Relaxed structures from a DFT study of HNEtMe adsorbed on α-cristobalite SiO2(101) with 4.9 single silanols per nm²

They can include metastable forms and reference structures, such as a clean host or a free molecule. Learned potentials proposed many of the starting structures, and made any amorphous part.

A slab (C3H25NO64Si32), relaxed in r2SCAN+rVV10 with the first 40 atoms held:
125
Lattice="12.8567 0 0 -2.0524 12.6918 0 0 0 29" pbc="T T F"
H 7.08 2.814 5
H 3.353 5.987 5
H -0.375 9.16 5
H 8.755 12.333 5
H 1.73 0.184 5.474
H 10.859 3.357 5.474
H 7.132 6.53 5.474
H 3.405 9.703 5.474
O 5.86 1.102 6.332
O 2.133 4.275 6.332
O 11.262 7.448 6.332
O 7.535 10.621 6.332
Si 6.589 2.542 6.355
Si 2.862 5.715 6.355
Si -0.866 8.888 6.355
Si 8.264 12.061 6.355
Si 2.254 0.294 6.843
O 9.267 0.518 6.773
Si 11.383 3.467 6.843
O 5.539 3.691 6.773
Si 7.656 6.64 6.843
O 1.812 6.864 6.773
Si 3.929 9.813 6.843
O 10.941 10.037 6.773
O 0 2.816 6.898
O 9.129 5.989 6.898
O 5.402 9.162 6.898
O 1.675 12.335 6.898
Si 5.232 0.017 7.345
O 2.383 1.84 7.29
Si 1.505 3.19 7.345
O 11.512 5.013 7.29
Si 10.634 6.363 7.345
O 7.785 8.186 7.29
Si 6.907 9.536 7.345
O 4.058 11.358 7.29
O 7.806 2.577 7.414
O 4.078 5.75 7.414
O 0.351 8.923 7.414
O 9.48 12.096 7.414
Si 1.645 8.064 7.846
Si 10.784 11.239 7.85
Si 9.104 1.716 7.861
O 10.407 2.673 7.863
Si 5.378 4.897 7.861
O 6.684 5.846 7.863
O 2.953 9.012 7.866
O -0.777 12.2 7.862
O 5.251 0.658 8.822
O 1.52 3.819 8.83
O 10.645 6.999 8.827
O 6.965 10.158 8.826
O 1.376 7.484 9.327
O 8.913 1.155 9.366
O 5.184 4.397 9.388
O 10.633 10.658 9.352
O 0.005 2.188 10.243
O 5.446 8.536 10.235
Si 6.246 9.948 10.249
O 1.723 11.695 10.237
Si 4.588 0.41 10.268
Si 0.829 3.584 10.262
O 9.206 5.319 10.252
Si 9.976 6.744 10.266
O 5.253 11.183 10.504
O 3.58 1.636 10.587
O -0.171 4.808 10.589
O 8.945 7.943 10.605
Si 1.893 7.685 10.844
Si 9.327 1.337 10.924
Si 5.614 4.604 10.94
Si 11.08 10.896 10.89
O 3.361 7.043 10.985
O 10.815 0.758 11.197
O 7.087 4.002 11.193
O 2.046 9.248 11.22
O -0.313 10.309 11.219
O 9.419 2.904 11.322
O -1.702 12.466 11.251
O 5.73 0.403 11.401
Si 12.366 1.143 11.384
O 1.974 3.573 11.405
Si 8.647 4.316 11.408
O 5.71 6.158 11.399
O 11.134 6.785 11.394
Si 4.854 7.53 11.368
O 7.404 9.935 11.395
Si 1.257 10.648 11.392
Si 3.322 2.741 11.742
Si -0.402 5.92 11.744
Si 8.751 9.093 11.724
O 4.557 3.779 11.849
O 0.866 6.918 11.836
O 9.995 10.119 11.808
Si 4.973 12.172 11.785
O 8.3 0.518 11.862
O 4.939 8.277 12.811
H 4.657 9.211 12.836
O 1.59 11.291 12.85
O -0.238 1.812 12.855
O 8.892 5.035 12.855
H 2.535 11.274 13.094
O 4.697 11.314 13.088
H 0.683 1.794 13.153
O 2.989 1.996 13.155
H 9.811 5.052 13.159
O -0.75 5.185 13.157
H 8.481 7.464 13.237
O 8.549 8.426 13.202
H 3.399 1.137 13.306
H -0.395 4.299 13.291
H 8.018 11.595 13.336
H 5.813 10.834 13.834
H 7.013 9.592 13.922
N 6.685 10.428 14.416
C 7.788 11.43 14.39
H 8.521 0.428 14.62
H 10.233 0.781 14.85
H 8.664 10.98 14.864
C 9.451 0.047 15.044
H 5.514 9.215 15.647
C 6.229 10.027 15.759
H 7.287 12.646 16.125
H 5.741 10.87 16.241
H 7.075 9.693 16.361

A slab (C3H25NO64Si32), relaxed in r2SCAN+rVV10 with the first 40 atoms held:
125
Lattice="12.8567 0 0 -2.0524 12.6918 0 0 0 29" pbc="T T F"
H 7.08 2.814 5
H 3.353 5.987 5
H -0.375 9.16 5
H 8.755 12.333 5
H 1.73 0.184 5.474
H 10.859 3.357 5.474
H 7.132 6.53 5.474
H 3.405 9.703 5.474
O 5.86 1.102 6.332
O 2.133 4.275 6.332
O 11.262 7.448 6.332
O 7.535 10.621 6.332
Si 6.589 2.542 6.355
Si 2.862 5.715 6.355
Si -0.866 8.888 6.355
Si 8.264 12.061 6.355
Si 2.254 0.294 6.843
O 9.267 0.518 6.773
Si 11.383 3.467 6.843
O 5.539 3.691 6.773
Si 7.656 6.64 6.843
O 1.812 6.864 6.773
Si 3.929 9.813 6.843
O 10.941 10.037 6.773
O 0 2.816 6.898
O 9.129 5.989 6.898
O 5.402 9.162 6.898
O 1.675 12.335 6.898
Si 5.232 0.017 7.345
O 2.383 1.84 7.29
Si 1.505 3.19 7.345
O 11.512 5.013 7.29
Si 10.634 6.363 7.345
O 7.785 8.186 7.29
Si 6.907 9.536 7.345
O 4.058 11.358 7.29
O 7.806 2.577 7.414
O 4.078 5.75 7.414
O 0.351 8.923 7.414
O 9.48 12.096 7.414
Si 1.651 8.062 7.849
Si 9.108 1.719 7.854
O 10.406 2.678 7.863
Si 5.378 4.893 7.852
O 6.68 5.849 7.862
O 2.951 9.022 7.863
Si 10.78 11.237 7.852
O -0.775 12.192 7.864
O 5.224 0.652 8.83
O 1.52 3.843 8.816
O 10.652 7.009 8.822
O 6.921 10.188 8.821
O 1.466 7.457 9.335
O 10.585 10.654 9.347
O 8.94 1.148 9.359
O 5.197 4.325 9.352
O 0.052 2.205 10.247
O 9.167 5.379 10.247
O 5.422 8.565 10.234
Si 4.549 0.478 10.285
Si 0.843 3.621 10.258
Si 9.967 6.787 10.26
Si 6.233 9.965 10.257
O 1.692 11.763 10.317
O 3.575 1.72 10.605
O -0.179 4.837 10.568
O 8.959 8.008 10.578
O 5.231 11.187 10.591
Si 9.4 1.385 10.897
Si 5.651 4.572 10.887
Si 1.924 7.709 10.867
Si 11.049 10.885 10.883
O 10.868 0.794 11.197
O 7.116 3.955 11.171
O 5.789 6.146 11.224
O 3.392 7.107 11.16
O 2.045 9.288 11.164
O -0.347 10.259 11.151
O -1.68 12.454 11.224
O 9.493 2.955 11.253
O 5.737 0.491 11.391
Si 12.429 1.153 11.391
O 1.99 3.663 11.388
Si 8.665 4.333 11.385
O 11.119 6.803 11.397
Si 4.936 7.508 11.37
O 7.387 9.973 11.393
Si 1.199 10.645 11.387
Si -0.405 5.945 11.729
Si 8.718 9.118 11.735
Si 5.002 12.315 11.728
O 8.335 0.603 11.837
Si 3.317 2.816 11.79
O 4.587 3.832 11.847
O 0.858 6.952 11.823
O 9.979 10.124 11.833
O 5.18 8.184 12.836
O -0.136 1.806 12.854
O 8.915 5.005 12.852
O 1.43 11.185 12.902
H 0.791 1.787 13.141
O -0.746 5.208 13.143
O 8.369 8.379 13.146
O 2.988 2.134 13.198
H 9.831 4.974 13.163
H 6.094 8.15 13.153
H 2.358 11.253 13.161
O 4.65 11.597 13.159
H -0.319 4.362 13.317
H 8.756 7.51 13.3
H 5.03 10.725 13.318
H 6.246 2.71 13.465
H 3.718 1.635 13.755
H 7.328 1.599 14.317
H 5.293 0.276 14.416
C 6.632 2.431 14.446
N 4.676 0.988 14.798
H 7.195 3.279 14.838
H 1.134 12.286 15.271
C 5.503 2.052 15.384
H 4.848 2.909 15.569
C 3.755 0.383 15.761
H 3.056 1.147 16.106
H 5.904 1.735 16.357
H 2.221 12.662 16.635

A slab (C3H25NO64Si32), relaxed in r2SCAN+rVV10 with the first 40 atoms held:
125
Lattice="12.8567 0 0 -2.0524 12.6918 0 0 0 29" pbc="T T F"
H 7.08 2.814 5
H 3.353 5.987 5
H -0.375 9.16 5
H 8.755 12.333 5
H 1.73 0.184 5.474
H 10.859 3.357 5.474
H 7.132 6.53 5.474
H 3.405 9.703 5.474
O 5.86 1.102 6.332
O 2.133 4.275 6.332
O 11.262 7.448 6.332
O 7.535 10.621 6.332
Si 6.589 2.542 6.355
Si 2.862 5.715 6.355
Si -0.866 8.888 6.355
Si 8.264 12.061 6.355
Si 2.254 0.294 6.843
O 9.267 0.518 6.773
Si 11.383 3.467 6.843
O 5.539 3.691 6.773
Si 7.656 6.64 6.843
O 1.812 6.864 6.773
Si 3.929 9.813 6.843
O 10.941 10.037 6.773
O 0 2.816 6.898
O 9.129 5.989 6.898
O 5.402 9.162 6.898
O 1.675 12.335 6.898
Si 5.232 0.017 7.345
O 2.383 1.84 7.29
Si 1.505 3.19 7.345
O 11.512 5.013 7.29
Si 10.634 6.363 7.345
O 7.785 8.186 7.29
Si 6.907 9.536 7.345
O 4.058 11.358 7.29
O 7.806 2.577 7.414
O 4.078 5.75 7.414
O 0.351 8.923 7.414
O 9.48 12.096 7.414
Si 1.644 8.065 7.847
Si 9.105 1.718 7.856
O 10.408 2.673 7.864
Si 5.377 4.894 7.859
O 6.682 5.846 7.864
O 2.954 9.012 7.867
Si 10.782 11.239 7.851
O -0.775 12.197 7.863
O 5.265 0.641 8.832
O 1.534 3.827 8.825
O 10.643 7.005 8.825
O 6.954 10.154 8.831
O 1.373 7.493 9.331
O 8.915 1.153 9.358
O 5.184 4.362 9.374
O 10.615 10.662 9.351
O 0.073 2.145 10.218
O 9.222 5.313 10.242
O 1.775 11.638 10.235
Si 4.612 0.366 10.278
Si 0.861 3.56 10.259
Si 9.992 6.739 10.272
O 5.48 8.503 10.253
Si 6.279 9.915 10.273
O 3.588 1.571 10.618
O -0.162 4.758 10.602
O 8.96 7.925 10.642
O 5.271 11.134 10.575
Si 1.91 7.652 10.846
Si 9.376 1.344 10.899
Si 5.641 4.548 10.921
O 3.381 7.007 10.942
Si 11.09 10.871 10.885
O 10.859 0.749 11.14
O 7.12 3.95 11.148
O -0.298 10.262 11.154
O 9.477 2.906 11.302
O 2.066 9.207 11.268
O -1.667 12.436 11.272
O 5.754 0.359 11.42
Si 12.408 1.121 11.367
O 2.018 3.559 11.389
Si 8.67 4.301 11.389
O 5.732 6.1 11.375
O 11.165 6.761 11.385
Si 4.875 7.468 11.35
O 7.435 9.918 11.408
Si 1.26 10.604 11.38
Si 3.344 2.704 11.75
Si -0.386 5.882 11.748
O 8.345 0.537 11.846
O 4.602 3.714 11.841
O 0.896 6.865 11.834
Si 8.773 9.076 11.768
O 10.028 10.091 11.819
Si 5.035 12.195 11.791
O -0.218 1.821 12.826
O 8.88 5.011 12.843
O 4.944 8.159 12.821
O 1.517 11.278 12.843
H 4.68 9.088 12.872
H 2.436 11.264 13.149
H 0.693 1.789 13.152
O 2.989 1.987 13.171
H 9.79 5.033 13.17
O -0.738 5.157 13.164
O 8.594 8.422 13.247
O 4.763 11.408 13.16
H 3.368 1.115 13.327
H -0.418 4.255 13.285
H 8.459 7.468 13.285
H 7.972 12.146 13.408
H 5.557 10.98 13.793
H 9.101 11.038 14.202
H 7.04 9.674 14.295
C 8.39 11.849 14.37
N 6.449 10.375 14.741
H 10.995 0.008 14.77
H 5.034 8.917 15.265
C 7.3 11.423 15.331
H 6.648 12.266 15.581
C 5.59 9.725 15.736
H 4.884 10.459 16.128
H 7.738 11.061 16.27
H 6.17 9.32 16.571

A slab (C3H25NO64Si32), relaxed in r2SCAN+rVV10 with the first 40 atoms held:
125
Lattice="12.8567 0 0 -2.0524 12.6918 0 0 0 29" pbc="T T F"
H 7.08 2.814 5
H 3.353 5.987 5
H -0.375 9.16 5
H 8.755 12.333 5
H 1.73 0.184 5.474
H 10.859 3.357 5.474
H 7.132 6.53 5.474
H 3.405 9.703 5.474
O 5.86 1.102 6.332
O 2.133 4.275 6.332
O 11.262 7.448 6.332
O 7.535 10.621 6.332
Si 6.589 2.542 6.355
Si 2.862 5.715 6.355
Si -0.866 8.888 6.355
Si 8.264 12.061 6.355
Si 2.254 0.294 6.843
O 9.267 0.518 6.773
Si 11.383 3.467 6.843
O 5.539 3.691 6.773
Si 7.656 6.64 6.843
O 1.812 6.864 6.773
Si 3.929 9.813 6.843
O 10.941 10.037 6.773
O 0 2.816 6.898
O 9.129 5.989 6.898
O 5.402 9.162 6.898
O 1.675 12.335 6.898
Si 5.232 0.017 7.345
O 2.383 1.84 7.29
Si 1.505 3.19 7.345
O 11.512 5.013 7.29
Si 10.634 6.363 7.345
O 7.785 8.186 7.29
Si 6.907 9.536 7.345
O 4.058 11.358 7.29
O 7.806 2.577 7.414
O 4.078 5.75 7.414
O 0.351 8.923 7.414
O 9.48 12.096 7.414
Si 10.774 11.237 7.846
Si 9.109 1.72 7.85
O 10.405 2.68 7.863
Si 5.376 4.89 7.861
O 6.68 5.846 7.863
Si 1.651 8.07 7.861
O 2.958 9.018 7.863
O -0.774 12.185 7.866
O 5.293 0.638 8.825
O 1.525 3.825 8.826
O 10.648 6.994 8.829
O 6.918 10.174 8.826
O 10.506 10.656 9.327
O 8.954 1.139 9.352
O 5.188 4.33 9.366
O 1.454 7.571 9.388
Si 4.57 0.435 10.247
O 0.037 2.179 10.24
O 9.133 5.364 10.243
O 5.474 8.5 10.25
O 1.714 11.716 10.236
Si 0.86 3.58 10.272
Si 9.957 6.76 10.262
Si 6.247 9.923 10.264
O 3.582 1.675 10.492
O -0.142 4.812 10.59
O 8.957 7.983 10.589
O 5.217 11.125 10.6
Si 11.021 10.859 10.845
Si 9.399 1.379 10.891
Si 5.599 4.517 10.924
Si 1.885 7.782 10.939
O -0.367 10.22 10.989
O 10.861 0.787 11.221
O 9.477 2.95 11.249
O 7.086 3.938 11.203
O 3.358 7.178 11.191
O -1.686 12.423 11.217
O 5.693 6.085 11.317
O 5.725 0.422 11.396
Si 12.43 1.129 11.391
O 1.995 3.561 11.412
Si 8.638 4.32 11.385
O 11.103 6.748 11.403
Si 4.917 7.495 11.406
O 1.983 9.336 11.396
O 7.404 9.962 11.393
Si 1.126 10.709 11.371
Si -0.404 5.918 11.742
Si 8.724 9.097 11.743
Si 5.018 12.27 11.721
O 8.312 0.608 11.813
Si 3.304 2.651 11.784
O 0.829 6.958 11.85
O 9.993 10.093 11.836
O 4.567 3.703 11.858
O 1.213 11.453 12.814
H 0.96 12.395 12.839
O -0.098 1.767 12.853
O 8.9 4.985 12.856
O 5.159 8.215 12.853
H 0.845 1.745 13.101
O 3.053 1.775 13.079
H 9.825 4.976 13.142
O -0.741 5.175 13.155
H 6.078 8.236 13.158
O 8.374 8.363 13.157
H 4.721 10.638 13.227
O 4.825 11.598 13.198
H 6.286 2.222 13.328
H -0.326 4.319 13.309
H 8.73 7.479 13.295
H 4.178 1.315 13.81
H 5.444 0.129 13.999
N 5.054 0.972 14.432
C 6.075 2.056 14.385
H 7.786 0.805 14.807
H 5.586 2.959 14.758
H 8.067 2.538 14.97
C 7.344 1.742 15.149
H 1.708 12.589 15.669
C 4.55 0.639 15.776
H 4.139 1.54 16.228
H 7.176 1.682 16.224
H 5.344 0.239 16.402

A slab (H16O64Si32), relaxed in r2SCAN+rVV10 with the first 40 atoms held:
112
Lattice="12.8567 0 0 -2.0524 12.6918 0 0 0 25" pbc="T T F"
H 7.08 2.814 5
H 3.353 5.987 5
H -0.375 9.16 5
H 8.755 12.333 5
H 1.73 0.184 5.474
H 10.859 3.357 5.474
H 7.132 6.53 5.474
H 3.405 9.703 5.474
O 5.86 1.102 6.332
O 2.133 4.275 6.332
O 11.262 7.448 6.332
O 7.535 10.621 6.332
Si 6.589 2.542 6.355
Si 2.862 5.715 6.355
Si -0.866 8.888 6.355
Si 8.264 12.061 6.355
Si 2.254 0.294 6.843
O 9.267 0.518 6.773
Si 11.383 3.467 6.843
O 5.539 3.691 6.773
Si 7.656 6.64 6.843
O 1.812 6.864 6.773
Si 3.929 9.813 6.843
O 10.941 10.037 6.773
O 0 2.816 6.898
O 9.129 5.989 6.898
O 5.402 9.162 6.898
O 1.675 12.335 6.898
Si 5.232 0.017 7.345
O 2.383 1.84 7.29
Si 1.505 3.19 7.345
O 11.512 5.013 7.29
Si 10.634 6.363 7.345
O 7.785 8.186 7.29
Si 6.907 9.536 7.345
O 4.058 11.358 7.29
O 7.806 2.577 7.414
O 4.078 5.75 7.414
O 0.351 8.923 7.414
O 9.48 12.096 7.414
Si 10.78 11.239 7.849
Si 9.107 1.72 7.851
O 10.408 2.675 7.864
Si 5.376 4.892 7.856
O 6.68 5.846 7.864
Si 1.647 8.065 7.851
O 2.954 9.016 7.865
O -0.773 12.193 7.863
O 5.269 0.637 8.835
O 1.542 3.839 8.819
O 10.64 7.003 8.826
O 6.937 10.153 8.835
O 8.928 1.139 9.349
O 1.414 7.506 9.348
O 10.584 10.667 9.344
O 5.176 4.327 9.357
O 0.104 2.151 10.211
O 1.791 11.626 10.238
Si 4.615 0.358 10.278
Si 0.88 3.571 10.259
O 9.211 5.348 10.271
Si 9.997 6.764 10.285
O 5.486 8.495 10.283
Si 6.294 9.899 10.289
O 3.589 1.553 10.629
O -0.145 4.763 10.61
O 8.989 7.972 10.644
O 5.272 11.112 10.618
Si 9.43 1.362 10.873
Si 5.665 4.501 10.893
Si 1.934 7.657 10.873
Si 11.091 10.873 10.867
O 3.405 7.018 11.009
O 10.899 0.743 11.116
O 7.141 3.886 11.09
O -0.301 10.227 11.068
O 9.534 2.924 11.249
O -1.618 12.437 11.245
O 5.768 6.056 11.321
O 2.076 9.213 11.311
O 5.77 0.354 11.416
Si 12.448 1.117 11.356
O 2.046 3.571 11.38
Si 8.675 4.289 11.38
O 11.182 6.769 11.383
Si 4.924 7.429 11.374
O 7.444 9.917 11.42
Si 1.236 10.592 11.363
O 8.385 0.575 11.833
Si 3.355 2.698 11.753
O 4.632 3.683 11.836
Si -0.376 5.887 11.757
O 0.909 6.868 11.842
Si 8.798 9.101 11.8
O 10.043 10.128 11.836
Si 5.083 12.249 11.751
O -0.193 1.811 12.816
O 1.4 11.301 12.826
O 8.807 4.926 12.865
O 5.101 8.033 12.871
H 4.928 8.968 13.018
H 0.709 1.777 13.163
O 2.993 1.989 13.176
H 9.697 5.087 13.202
O -0.722 5.168 13.173
O 4.872 11.497 13.19
H 3.337 1.1 13.318
H -0.419 4.262 13.297
O 8.695 8.459 13.277
H 2.211 11.108 13.306
H 8.055 7.757 13.419
H 5.511 11.687 13.88
